Relaxed point defects in CdZn2Sn3N6 (C2)

Each is one defect in a periodic cell, named by the atoms that it adds and removes. Nearby atoms may have rearranged, and its site needn't be the most stable one. Unless it was free, the lattice is the bulk crystal's, which may come from another functional.

One Cd vacancy (Cd7N48Sn24Zn16, charge -1, atomic moments summing to 0.7 μB), loosely relaxed in r2SCAN+rVV10:
95
Lattice="0 -9.6645 0 10.7693 0 0.0374 4.2505 0 12.9524" pbc="T T T"
N 5.381 -3.614 0.019
Sn 3.797 -4.845 0.535
Sn 3.791 -0.004 0.528
Sn 9.168 -7.301 0.609
Sn 9.145 -2.371 0.585
N 2.099 -8.586 0.978
N 7.485 -6.157 1
N 2.097 -3.762 0.984
N 7.46 -1.347 1.019
Zn 5.917 -7.279 1.628
Zn 5.913 -2.4 1.64
Zn 11.252 -4.852 1.651
Zn 11.236 0 1.657
N 4.386 -1.131 2.148
N 9.796 -8.405 2.176
N 4.405 -5.974 2.159
N 9.79 -3.524 2.173
Cd 2.635 -7.259 2.71
Cd 8.056 -4.838 2.73
Cd 2.655 -2.433 2.709
N 6.271 -8.306 3.297
N 11.681 -5.944 3.331
N 6.31 -3.533 3.303
N 11.72 -1.102 3.321
Sn 10.169 -7.304 3.822
Sn 4.812 -4.843 3.84
Sn 10.166 -2.358 3.828
Sn 4.84 -0.011 3.813
N 3.223 -8.539 4.459
N 8.606 -6.12 4.488
N 3.205 -3.712 4.469
N 8.596 -1.271 4.556
Sn 6.968 -7.283 4.92
Sn 12.295 -4.834 4.943
Sn 6.938 -2.401 4.903
Sn 12.329 -0.007 4.952
N 5.354 -6.053 5.438
N 10.711 -3.587 5.441
N 5.332 -1.204 5.436
N 10.736 -8.448 5.467
Zn 3.754 -7.249 5.944
Zn 3.751 -2.415 5.949
Zn 9.139 -9.651 5.964
Zn 9.139 -4.819 5.959
N 7.516 -8.51 6.503
N 2.129 -6.084 6.465
N 7.508 -3.672 6.477
N 2.133 -1.26 6.476
Zn 11.282 -7.245 7.021
Zn 5.903 -4.835 6.996
Zn 11.276 -2.411 7.021
Zn 5.894 -0.003 7.003
N 4.305 -8.45 7.523
N 9.693 -6.024 7.539
N 4.309 -3.623 7.519
N 9.694 -1.193 7.552
Sn 8.096 -7.246 8.045
Sn 2.704 -4.835 8.026
Sn 8.095 -2.422 8.035
Sn 2.706 -0.004 8.033
N 11.822 -8.523 8.524
N 6.435 -6.111 8.501
N 11.821 -3.688 8.523
N 6.435 -1.287 8.499
Sn 4.827 -7.245 9.131
Sn 4.827 -2.419 9.13
Sn 10.218 -9.654 9.166
Sn 10.217 -4.826 9.151
N 8.707 -8.341 9.68
N 3.323 -5.93 9.657
N 8.712 -3.511 9.677
N 3.326 -1.104 9.661
Cd 12.368 -7.251 10.296
Cd 6.988 -4.833 10.263
Cd 12.358 -2.408 10.302
Cd 6.982 -0.002 10.259
N 5.232 -8.369 10.81
N 10.62 -5.943 10.835
N 5.236 -3.541 10.81
N 10.621 -1.095 10.85
Zn 3.741 -0.007 11.347
Zn 9.139 -7.256 11.365
Zn 3.741 -4.844 11.354
Zn 9.151 -2.415 11.363
N 12.92 -8.572 12.004
N 7.53 -6.167 11.984
N 12.939 -3.733 12.014
N 7.536 -1.336 11.979
Sn 5.829 -7.252 12.444
Sn 5.841 -2.425 12.439
Sn 11.246 -4.822 12.458
Sn 11.253 -0.014 12.524
N 4.257 -1.196 12.949
N 9.636 -8.44 12.965
N 14.999 -6.033 12.986

One Zn vacancy (Cd8N48Sn24Zn15, charge -1, atomic moments summing to 0.7 μB), loosely relaxed in r2SCAN+rVV10:
95
Lattice="0 -9.6645 0 10.7693 0 0.0374 4.2505 0 12.9524" pbc="T T T"
N 5.386 -8.431 0.019
N 10.766 -6.026 0.04
N 5.385 -3.599 0.023
Sn 3.788 -9.659 0.532
Sn 3.789 -4.828 0.535
Sn 9.173 -7.255 0.557
Sn 9.175 -2.407 0.554
N 2.095 -8.567 0.972
N 7.484 -6.16 1.002
N 2.098 -3.735 0.977
N 7.482 -1.319 1.004
Zn 5.889 -7.257 1.644
Zn 11.275 -4.836 1.645
Zn 5.882 -2.411 1.647
Zn 11.277 -0.005 1.646
N 9.784 -8.376 2.174
N 4.403 -5.947 2.151
N 9.794 -3.528 2.167
N 4.402 -1.098 2.151
Cd 2.658 -7.248 2.7
Cd 8.047 -4.829 2.726
Cd 2.672 -2.411 2.706
Cd 8.03 -0.001 2.742
N 6.308 -8.347 3.316
N 11.686 -5.945 3.312
N 6.334 -3.516 3.302
N 11.698 -1.107 3.317
Sn 4.823 -4.82 3.83
Sn 10.182 -7.254 3.861
Sn 10.19 -2.413 3.856
Sn 4.819 -0.007 3.873
N 3.197 -8.526 4.448
N 3.189 -3.722 4.447
N 8.586 -6.104 4.465
N 8.588 -1.288 4.488
Sn 12.303 -4.845 4.94
Sn 12.321 -0.011 4.947
Sn 6.932 -7.27 4.964
Sn 6.915 -2.402 4.969
N 5.332 -6.031 5.432
N 5.248 -1.312 5.366
N 10.729 -8.459 5.455
N 10.715 -3.622 5.456
Zn 3.729 -7.222 5.922
Zn 9.127 -4.843 5.978
Zn 3.727 -2.438 5.955
Zn 9.125 -0.014 5.991
N 7.641 -8.449 6.463
N 12.869 -6.085 6.508
N 7.52 -3.684 6.493
N 12.882 -1.27 6.504
Zn 11.269 -7.263 7.032
Zn 5.896 -4.833 7.003
Zn 11.272 -2.424 7.03
N 4.124 -8.285 7.537
N 4.297 -3.638 7.52
N 9.708 -6.026 7.554
N 9.692 -1.223 7.55
Sn 8.1 -7.258 8.044
Sn 2.704 -4.844 8.033
Sn 2.714 -0.021 8.015
Sn 8.078 -2.427 8.062
N 11.81 -8.55 8.519
N 6.448 -6.106 8.503
N 11.828 -3.697 8.526
N 6.47 -1.348 8.6
Sn 4.846 -7.234 9.133
Sn 4.846 -2.416 9.108
Sn 10.2 -0.007 9.148
Sn 10.226 -4.833 9.157
N 8.72 -8.338 9.691
N 3.323 -5.927 9.676
N 8.733 -3.531 9.692
N 3.333 -1.104 9.652
Cd 6.972 -9.655 10.217
Cd 12.369 -7.263 10.263
Cd 6.978 -4.812 10.253
Cd 12.37 -2.407 10.272
N 5.231 -8.361 10.811
N 10.634 -5.956 10.839
N 5.205 -3.549 10.818
N 10.616 -1.118 10.837
Zn 3.734 -4.837 11.347
Zn 3.752 -0.009 11.324
Zn 9.136 -7.247 11.357
Zn 9.124 -2.419 11.355
N 12.925 -8.578 12.001
N 7.538 -6.148 11.98
N 12.912 -3.733 12.008
N 7.535 -1.315 11.98
Sn 5.847 -7.241 12.423
Sn 5.845 -2.416 12.413
Sn 11.227 -9.661 12.452
Sn 11.226 -4.83 12.457
N 4.254 -1.187 12.945

One Sn vacancy (Cd8N48Sn23Zn16, charge -4), relaxed in r2SCAN+rVV10:
95
Lattice="0 -9.6645 0 10.7693 0 0.0374 4.2505 0 12.9524" pbc="T T T"
N 10.762 -6.026 0.038
Sn 3.808 -9.662 0.55
Sn 9.164 -7.244 0.597
Sn 3.787 -4.805 0.552
Sn 9.169 -2.408 0.578
N 2.108 -8.569 0.975
N 7.475 -6.135 0.979
N 2.078 -3.731 0.971
N 7.494 -1.309 1.023
Zn 5.875 -7.247 1.634
Zn 11.273 -9.651 1.666
Zn 11.271 -4.855 1.679
Zn 5.883 -2.395 1.668
N 4.4 -5.917 2.144
N 9.815 -8.353 2.195
N 9.773 -3.559 2.163
N 4.377 -1.116 2.168
Cd 2.694 -7.26 2.729
Cd 2.672 -2.417 2.72
Cd 8.008 -9.565 2.838
Cd 7.996 -4.942 2.837
N 6.298 -8.326 3.167
N 11.74 -5.97 3.312
N 6.296 -3.524 3.299
N 11.689 -1.111 3.311
Sn 4.909 -9.569 3.839
Sn 10.121 -7.201 3.917
Sn 4.857 -4.914 3.914
Sn 10.199 -2.449 3.851
N 3.2 -3.696 4.433
N 3.21 -8.557 4.473
N 8.639 -6.049 4.545
N 8.608 -1.325 4.473
Sn 12.335 -4.855 4.938
Sn 6.924 -2.425 4.927
Sn 12.325 -0.017 4.943
N 5.321 -1.209 5.427
N 10.735 -8.482 5.458
N 5.226 -6.005 5.528
N 10.768 -3.6 5.47
Zn 3.806 -7.249 5.93
Zn 3.755 -2.433 5.924
Zn 9.128 -4.828 5.956
Zn 9.131 -0.021 5.975
N 12.852 -6.115 6.516
N 7.516 -3.645 6.508
N 2.14 -1.262 6.479
N 7.576 -8.73 6.589
Zn 5.915 -4.879 6.94
Zn 5.919 -9.635 6.966
Zn 11.247 -7.259 7.016
Zn 11.313 -2.438 7.041
N 4.29 -8.469 7.539
N 9.677 -6.03 7.542
N 4.289 -3.604 7.539
N 9.749 -1.257 7.582
Sn 8.041 -7.288 7.859
Sn 2.717 -4.861 7.997
Sn 8.08 -2.39 8.048
Sn 2.695 -0.004 8.031
N 11.81 -8.528 8.536
N 6.445 -6.11 8.503
N 11.83 -3.73 8.542
N 6.403 -1.298 8.543
Sn 10.17 -9.628 9.143
Sn 4.843 -7.242 9.103
Sn 10.187 -4.839 9.131
Sn 4.801 -2.42 9.14
N 8.704 -8.273 9.65
N 3.327 -5.94 9.657
N 8.702 -3.507 9.685
N 3.302 -1.091 9.684
Cd 7.006 -9.616 10.219
Cd 6.978 -4.835 10.233
Cd 12.356 -7.239 10.282
Cd 12.334 -2.407 10.266
N 5.227 -8.35 10.813
N 10.62 -5.92 10.835
N 5.218 -3.541 10.827
N 10.611 -1.09 10.836
Zn 3.736 -9.648 11.342
Zn 9.118 -7.231 11.32
Zn 3.734 -4.844 11.342
Zn 9.122 -2.397 11.349
N 12.912 -8.554 12.02
N 7.529 -6.128 11.99
N 12.923 -3.719 11.999
N 7.521 -1.299 11.97
Sn 5.849 -7.239 12.436
Sn 5.84 -2.401 12.429
Sn 11.221 -9.654 12.479
Sn 11.227 -4.805 12.457
N 9.614 -8.42 12.912
N 9.631 -3.574 12.966
N 15.015 -1.175 12.987

One Sn vacancy (Cd8N48Sn23Zn16, charge -3, atomic moments summing to 0.7 μB), loosely relaxed in r2SCAN+rVV10:
95
Lattice="0 -9.6645 0 10.7693 0 0.0374 4.2505 0 12.9524" pbc="T T T"
N 10.763 -6.027 0.038
N 10.76 -1.176 0.037
Sn 3.78 -4.803 0.525
Sn 3.802 -0.003 0.545
Sn 9.168 -7.25 0.592
Sn 9.163 -2.401 0.586
N 2.102 -8.575 0.972
N 7.476 -6.145 0.981
N 2.079 -3.729 0.975
N 7.496 -1.288 1.043
Zn 5.874 -7.257 1.63
Zn 11.264 -9.652 1.668
Zn 11.266 -4.853 1.677
Zn 5.892 -2.389 1.657
N 4.386 -5.93 2.118
N 9.805 -8.355 2.202
N 9.77 -3.557 2.167
N 4.382 -1.119 2.167
Cd 2.672 -7.265 2.721
Cd 2.677 -2.421 2.724
Cd 8.017 -4.958 2.835
Cd 7.979 -9.523 2.862
N 6.264 -8.267 3.224
N 11.728 -5.965 3.316
N 6.319 -3.522 3.293
N 11.697 -1.117 3.31
Sn 4.892 -9.575 3.835
Sn 4.85 -4.874 3.821
Sn 10.195 -2.44 3.846
Sn 10.111 -7.202 3.921
N 3.223 -3.723 4.448
N 3.197 -8.558 4.464
N 8.605 -1.311 4.47
N 8.615 -6.063 4.568
Sn 12.329 -4.858 4.938
Sn 6.931 -2.418 4.928
Sn 12.316 -0.021 4.945
N 5.324 -1.209 5.423
N 10.734 -8.477 5.462
N 5.141 -5.959 5.534
N 10.776 -3.593 5.465
Zn 3.758 -7.293 5.94
Zn 3.76 -2.429 5.926
Zn 9.142 -4.829 5.953
Zn 9.128 -0.009 5.972
N 12.877 -6.109 6.516
N 7.521 -3.649 6.502
N 2.145 -1.267 6.473
N 7.57 -8.707 6.589
Zn 5.92 -9.639 6.963
Zn 11.261 -7.265 7.02
Zn 5.938 -4.864 6.969
Zn 11.313 -2.431 7.038
N 4.295 -8.47 7.537
N 9.696 -6.028 7.545
N 4.301 -3.624 7.524
N 9.744 -1.245 7.571
Sn 8.064 -7.282 7.882
Sn 2.711 -4.854 8.016
Sn 8.091 -2.395 8.048
Sn 2.702 -0.013 8.03
N 11.82 -8.534 8.536
N 6.449 -6.116 8.494
N 11.83 -3.718 8.54
N 6.416 -1.298 8.528
Sn 10.179 -9.635 9.146
Sn 4.846 -7.246 9.108
Sn 10.197 -4.837 9.141
Sn 4.819 -2.426 9.132
N 8.71 -8.283 9.652
N 3.332 -5.939 9.661
N 8.706 -3.51 9.684
N 3.316 -1.105 9.672
Cd 7.008 -9.624 10.22
Cd 6.979 -4.836 10.23
Cd 12.36 -7.242 10.284
Cd 12.343 -2.407 10.276
N 5.231 -8.358 10.808
N 10.625 -5.925 10.839
N 5.221 -3.544 10.822
N 10.615 -1.096 10.837
Zn 3.737 -9.657 11.338
Zn 9.122 -7.235 11.324
Zn 3.734 -4.84 11.349
Zn 9.12 -2.399 11.35
N 12.916 -8.561 12.015
N 7.526 -6.137 11.978
N 12.923 -3.716 12.008
N 7.519 -1.306 11.969
Sn 5.845 -7.244 12.433
Sn 5.832 -2.401 12.428
Sn 11.223 -9.656 12.477
Sn 11.231 -4.809 12.461
N 9.612 -8.428 12.914
N 9.634 -3.577 12.966

One interstitial N atom (Cd8N49Sn24Zn16, charge +1, atomic moments summing to 1.5 μB), loosely relaxed in r2SCAN+rVV10:
97
Lattice="0 -9.6645 0 10.7693 0 0.0374 4.2505 0 12.9524" pbc="T T T"
N 5.387 -8.473 0.019
N 0.002 -6.039 0.001
N 5.387 -3.604 0.019
N 0.002 -1.211 0.001
Sn 9.18 -7.267 0.549
Sn 3.799 -4.841 0.513
Sn 3.789 -0.023 0.539
Sn 9.175 -2.43 0.552
N 2.096 -8.598 0.982
N 7.495 -6.178 1.008
N 2.108 -3.758 0.979
N 7.485 -1.341 1
Zn 5.913 -7.297 1.615
Zn 11.283 -4.847 1.634
Zn 5.889 -2.428 1.628
Zn 11.264 -0.024 1.625
N 4.446 -5.98 2.101
N 9.791 -8.381 2.172
N 9.808 -3.538 2.168
N 4.396 -1.139 2.158
Cd 2.678 -7.212 2.637
Cd 8.055 -4.827 2.706
Cd 2.676 -2.453 2.714
Cd 8.052 -0.023 2.719
N 6.316 -8.391 3.305
N 11.703 -5.955 3.301
N 6.329 -3.522 3.294
N 11.715 -1.123 3.319
Sn 10.147 -7.199 3.82
Sn 4.873 -4.901 3.786
Sn 4.806 -0.024 3.833
Sn 10.204 -2.433 3.858
N 3.244 -8.467 4.423
N 3.248 -3.805 4.397
N 8.539 -6.117 4.469
N 8.61 -1.292 4.482
Sn 12.267 -9.464 4.765
Sn 6.93 -7.305 4.939
Sn 12.331 -4.876 4.936
Sn 6.961 -2.436 4.924
N 10.67 -8.393 5.443
N 5.361 -6.054 5.438
N 10.674 -3.718 5.411
N 5.323 -1.245 5.443
Zn 3.992 -2.699 5.889
Zn 3.764 -7.222 5.958
Zn 9.079 -4.881 5.975
Zn 9.143 -0.026 5.976
N 7.51 -8.556 6.494
N 2.125 -6.106 6.476
N 7.509 -3.678 6.494
N 2.125 -2.09 6.467
N 12.89 -0.784 6.517
Zn 11.256 -7.222 7.032
Zn 5.941 -4.88 7.014
Zn 5.878 -0.027 7.012
Zn 11.029 -2.698 7.098
N 4.351 -8.393 7.547
N 9.697 -1.243 7.545
N 9.66 -6.053 7.551
N 4.345 -3.717 7.576
Sn 8.09 -7.304 8.049
Sn 2.689 -4.876 8.054
Sn 8.06 -2.435 8.064
Sn 2.755 -9.465 8.227
N 6.482 -6.117 8.519
N 6.411 -1.292 8.506
N 11.777 -8.467 8.565
N 11.773 -3.803 8.591
Sn 4.818 -2.434 9.131
Sn 4.874 -7.199 9.169
Sn 10.148 -4.9 9.202
Sn 10.215 -0.024 9.156
N 8.706 -8.389 9.684
N 3.318 -5.953 9.688
N 8.693 -3.52 9.694
N 3.307 -1.124 9.671
Cd 12.342 -7.212 10.35
Cd 6.968 -4.826 10.281
Cd 12.346 -2.452 10.273
Cd 6.97 -0.021 10.268
N 5.23 -8.38 10.816
N 5.212 -3.539 10.82
N 10.624 -1.139 10.829
N 10.575 -5.978 10.887
Zn 9.11 -7.297 11.375
Zn 3.74 -4.848 11.357
Zn 9.134 -2.428 11.362
Zn 3.76 -0.025 11.366
N 12.928 -8.598 12.004
N 7.528 -6.177 11.979
N 12.915 -3.757 12.007
N 7.537 -1.341 11.986
Sn 5.843 -7.266 12.439
Sn 5.848 -2.43 12.436
Sn 11.234 -0.022 12.448
Sn 11.224 -4.84 12.476

One interstitial N atom (Cd8N49Sn24Zn16, charge +3), loosely relaxed in r2SCAN+rVV10:
97
Lattice="0 -9.6645 0 10.7693 0 0.0374 4.2505 0 12.9524" pbc="T T T"
N 5.385 -8.436 0.018
N 10.763 -6.3 0.041
N 10.76 -5.146 0.048
N 0.001 -1.169 0
Sn 3.804 -4.805 0.556
Sn 9.175 -2.375 0.579
Sn 3.857 -0.069 0.576
Sn 8.822 -7.526 0.7
N 2.149 -8.618 1.013
N 7.44 -6.103 1.025
N 2.122 -3.686 0.972
N 7.476 -1.309 1.006
Zn 5.813 -7.243 1.653
Zn 5.911 -2.445 1.658
Zn 11.297 -0.034 1.661
Zn 11.434 -4.464 2.065
N 9.821 -8.385 2.212
N 4.382 -5.926 2.163
N 9.763 -3.448 2.237
N 4.447 -1.136 2.199
Cd 2.657 -7.229 2.724
Cd 8.052 -4.797 2.763
Cd 2.691 -2.36 2.774
Cd 7.993 -0.048 2.786
N 6.321 -8.322 3.293
N 11.708 -5.909 3.35
N 6.315 -3.513 3.319
N 11.7 -1.079 3.341
Sn 4.824 -9.634 3.863
Sn 10.191 -7.211 3.891
Sn 4.809 -4.817 3.855
Sn 10.182 -2.34 3.945
N 3.209 -8.507 4.457
N 8.589 -6.089 4.483
N 3.2 -3.691 4.474
N 8.56 -1.25 4.532
Sn 6.934 -7.228 4.937
Sn 12.324 -9.636 4.968
Sn 12.322 -4.818 5.009
Sn 6.908 -2.414 4.959
N 5.335 -6.022 5.446
N 10.723 -8.425 5.465
N 10.72 -3.601 5.488
N 5.328 -1.179 5.455
Zn 3.758 -7.231 5.946
Zn 3.74 -2.385 5.948
Zn 9.122 -9.619 5.996
Zn 9.129 -4.811 5.984
N 7.512 -8.471 6.491
N 2.127 -6.105 6.475
N 7.512 -3.67 6.491
N 2.132 -1.232 6.475
Zn 5.905 -9.62 6.989
Zn 11.265 -7.23 7.043
Zn 5.899 -4.813 6.999
Zn 11.299 -2.384 7.041
N 4.304 -8.427 7.521
N 9.69 -6.021 7.537
N 4.307 -3.604 7.501
N 9.7 -1.181 7.526
Sn 2.701 -9.634 8.022
Sn 8.09 -7.227 8.046
Sn 2.704 -4.82 7.98
Sn 8.118 -2.413 8.023
N 11.814 -8.508 8.53
N 6.434 -6.092 8.502
N 11.827 -3.693 8.515
N 6.465 -1.253 8.452
Sn 4.843 -2.343 9.045
Sn 10.198 -9.634 9.12
Sn 4.83 -7.212 9.096
Sn 10.213 -4.816 9.129
N 3.315 -5.909 9.64
N 3.325 -1.08 9.649
N 8.699 -8.323 9.688
N 8.707 -3.511 9.663
Cd 6.97 -4.795 10.22
Cd 12.33 -2.356 10.212
Cd 7.027 -0.048 10.197
Cd 12.366 -7.228 10.263
N 5.199 -8.384 10.777
N 10.633 -5.927 10.821
N 5.257 -3.452 10.753
N 10.571 -1.137 10.784
Zn 3.586 -4.465 10.928
Zn 9.21 -7.25 11.33
Zn 9.106 -2.444 11.327
Zn 3.725 -0.033 11.329
N 12.869 -8.621 11.972
N 7.582 -6.105 11.956
N 12.895 -3.684 12.01
N 7.542 -1.307 11.979
Sn 6.194 -7.519 12.289
Sn 11.215 -4.805 12.429
Sn 5.844 -2.374 12.408
Sn 11.161 -0.072 12.409
N 9.635 -3.581 12.968

One interstitial N atom (Cd8N49Sn24Zn16, charge -1), loosely relaxed in r2SCAN+rVV10:
97
Lattice="0 -9.6645 0 10.7693 0 0.0374 4.2505 0 12.9524" pbc="T T T"
N 5.389 -8.424 0.034
N 0.006 -6.023 0.013
N 5.392 -3.669 0.033
N 0.493 -1.371 0.486
Sn 3.805 -9.653 0.557
Sn 9.199 -7.271 0.57
Sn 3.836 -4.937 0.568
Sn 8.901 -2.487 0.629
N 2.125 -8.541 1.013
N 7.501 -6.196 1.038
N 2.181 -3.82 1.01
N 7.287 -1.305 1.072
Zn 11.272 -4.805 1.636
Zn 5.916 -7.294 1.667
Zn 5.757 -2.451 1.666
Zn 0.636 -9.597 1.843
N 9.813 -8.387 2.2
N 4.441 -6.009 2.208
N 9.755 -3.53 2.181
N 4.317 -1.118 2.196
Cd 2.608 -2.455 2.735
Cd 8.046 -0.008 2.741
Cd 2.654 -7.23 2.76
Cd 8.021 -4.86 2.763
N 6.311 -8.381 3.341
N 11.68 -5.916 3.327
N 6.295 -3.524 3.321
N 11.721 -1.116 3.453
Sn 10.192 -7.241 3.879
Sn 4.813 -4.849 3.871
Sn 10.188 -2.418 3.869
Sn 4.786 -0.01 3.865
N 3.197 -8.525 4.505
N 8.577 -6.13 4.508
N 3.205 -3.721 4.49
N 8.583 -1.29 4.498
Sn 6.925 -2.428 4.949
Sn 12.318 -9.659 5.033
Sn 6.928 -7.277 4.965
Sn 12.306 -4.843 4.973
N 10.709 -8.441 5.49
N 5.347 -6.043 5.476
N 10.707 -3.628 5.474
N 5.329 -1.211 5.466
Zn 3.754 -7.234 5.976
Zn 9.125 -4.839 5.989
Zn 3.755 -2.438 5.971
Zn 9.136 -0.014 5.99
N 7.523 -8.528 6.511
N 2.131 -6.092 6.49
N 7.521 -3.674 6.505
N 2.14 -1.289 6.491
Zn 11.278 -7.235 7.043
Zn 5.921 -4.837 7.028
Zn 11.29 -2.435 7.038
Zn 5.906 -0.009 7.027
N 4.327 -8.441 7.529
N 4.332 -3.63 7.538
N 9.69 -6.038 7.551
N 9.712 -1.215 7.551
Sn 2.727 -4.837 8.04
Sn 2.723 0 7.996
Sn 8.11 -7.274 8.058
Sn 8.112 -2.427 8.061
N 11.839 -8.531 8.507
N 6.463 -6.123 8.515
N 11.833 -3.712 8.53
N 6.458 -1.286 8.516
Sn 4.846 -7.235 9.133
Sn 10.222 -4.836 9.148
Sn 4.853 -2.417 9.138
Sn 10.253 -0.015 9.154
N 3.325 -1.119 9.58
N 8.734 -8.38 9.678
N 3.354 -5.913 9.685
N 8.727 -3.523 9.695
Cd 12.374 -7.225 10.243
Cd 7.004 -4.849 10.267
Cd 12.421 -2.441 10.285
Cd 6.997 -0.008 10.273
N 5.236 -8.378 10.812
N 10.599 -5.985 10.815
N 5.26 -3.511 10.845
N 10.698 -1.125 10.829
Zn 3.658 -9.584 11.149
Zn 9.129 -7.293 11.348
Zn 3.763 -4.809 11.378
Zn 9.253 -2.454 11.356
N 12.885 -8.52 11.983
N 7.541 -6.197 11.976
N 12.869 -3.798 12.016
N 7.716 -1.308 11.955
Sn 5.837 -7.258 12.443
Sn 6.106 -2.49 12.421
Sn 11.228 -9.651 12.46
Sn 11.211 -4.924 12.459
N 14.425 -1.181 12.675

One interstitial N atom (Cd8N49Sn24Zn16, charge +2, atomic moments summing to 0.7 μB), loosely relaxed in r2SCAN+rVV10:
97
Lattice="0 -9.6645 0 10.7693 0 0.0374 4.2505 0 12.9524" pbc="T T T"
N 5.384 -8.418 0.018
N -0.001 -6.409 -0.001
N 10.767 -5.216 0.037
N 5.384 -3.582 0.018
Sn 3.802 -4.802 0.559
Sn 9.184 -2.38 0.563
Sn 3.85 -0.05 0.562
Sn 8.914 -7.47 0.664
N 2.148 -8.617 1.013
N 7.465 -6.103 1.013
N 2.136 -3.668 1.006
N 7.482 -1.314 1.005
Zn 5.843 -7.221 1.643
Zn 5.915 -2.441 1.655
Zn 11.297 -0.028 1.665
Zn 0.643 -4.509 1.961
N 9.8 -8.402 2.217
N 4.385 -5.927 2.166
N 9.765 -3.451 2.227
N 4.451 -1.122 2.187
Cd 2.656 -7.232 2.717
Cd 8.054 -4.798 2.756
Cd 2.701 -2.353 2.776
Cd 7.995 -0.04 2.781
N 6.32 -8.31 3.295
N 11.702 -5.912 3.337
N 6.316 -3.512 3.32
N 11.706 -1.076 3.345
Sn 4.821 -9.628 3.854
Sn 10.189 -7.225 3.879
Sn 4.808 -4.816 3.855
Sn 10.186 -2.344 3.929
N 3.208 -8.502 4.457
N 8.592 -6.091 4.479
N 3.198 -3.693 4.476
N 8.563 -1.256 4.531
Sn 6.937 -7.225 4.943
Sn 12.328 -9.636 4.973
Sn 12.317 -4.822 4.996
Sn 6.911 -2.416 4.962
N 5.337 -6.018 5.449
N 5.327 -1.179 5.446
N 10.721 -8.428 5.466
N 10.721 -3.599 5.477
Zn 3.761 -7.228 5.948
Zn 9.122 -9.629 5.997
Zn 9.135 -4.811 5.977
Zn 3.743 -2.39 5.951
N 7.513 -8.476 6.493
N 2.126 -6.101 6.475
N 7.515 -3.675 6.492
N 2.133 -1.237 6.473
Zn 5.905 -9.629 6.99
Zn 11.261 -7.229 7.04
Zn 5.897 -4.812 7.005
Zn 11.296 -2.388 7.033
N 4.304 -8.428 7.519
N 9.687 -6.016 7.536
N 4.309 -3.602 7.508
N 9.704 -1.182 7.537
Sn 2.697 -9.635 8.014
Sn 8.088 -7.224 8.044
Sn 2.709 -4.82 7.989
Sn 8.116 -2.415 8.024
N 11.814 -8.504 8.531
N 6.431 -6.091 8.506
N 11.828 -3.693 8.512
N 6.462 -1.257 8.455
Sn 10.198 -9.628 9.133
Sn 4.832 -7.224 9.106
Sn 10.215 -4.815 9.132
Sn 4.837 -2.343 9.057
N 3.321 -5.909 9.65
N 3.316 -1.076 9.642
N 8.7 -8.311 9.691
N 8.705 -3.512 9.666
Cd 6.966 -4.797 10.23
Cd 12.319 -2.351 10.212
Cd 7.025 -0.04 10.206
Cd 12.365 -7.227 10.268
N 5.218 -8.401 10.77
N 10.632 -5.927 10.821
N 5.253 -3.449 10.759
N 10.567 -1.122 10.8
Zn 3.606 -4.503 10.989
Zn 9.176 -7.222 11.346
Zn 9.104 -2.441 11.332
Zn 3.723 -0.026 11.322
N 12.869 -8.617 11.971
N 7.554 -6.103 11.973
N 12.882 -3.668 11.982
N 7.537 -1.314 11.981
Sn 6.104 -7.469 12.323
Sn 11.216 -4.802 12.429
Sn 5.835 -2.38 12.425
Sn 11.167 -0.05 12.424
N 4.25 -1.161 12.951
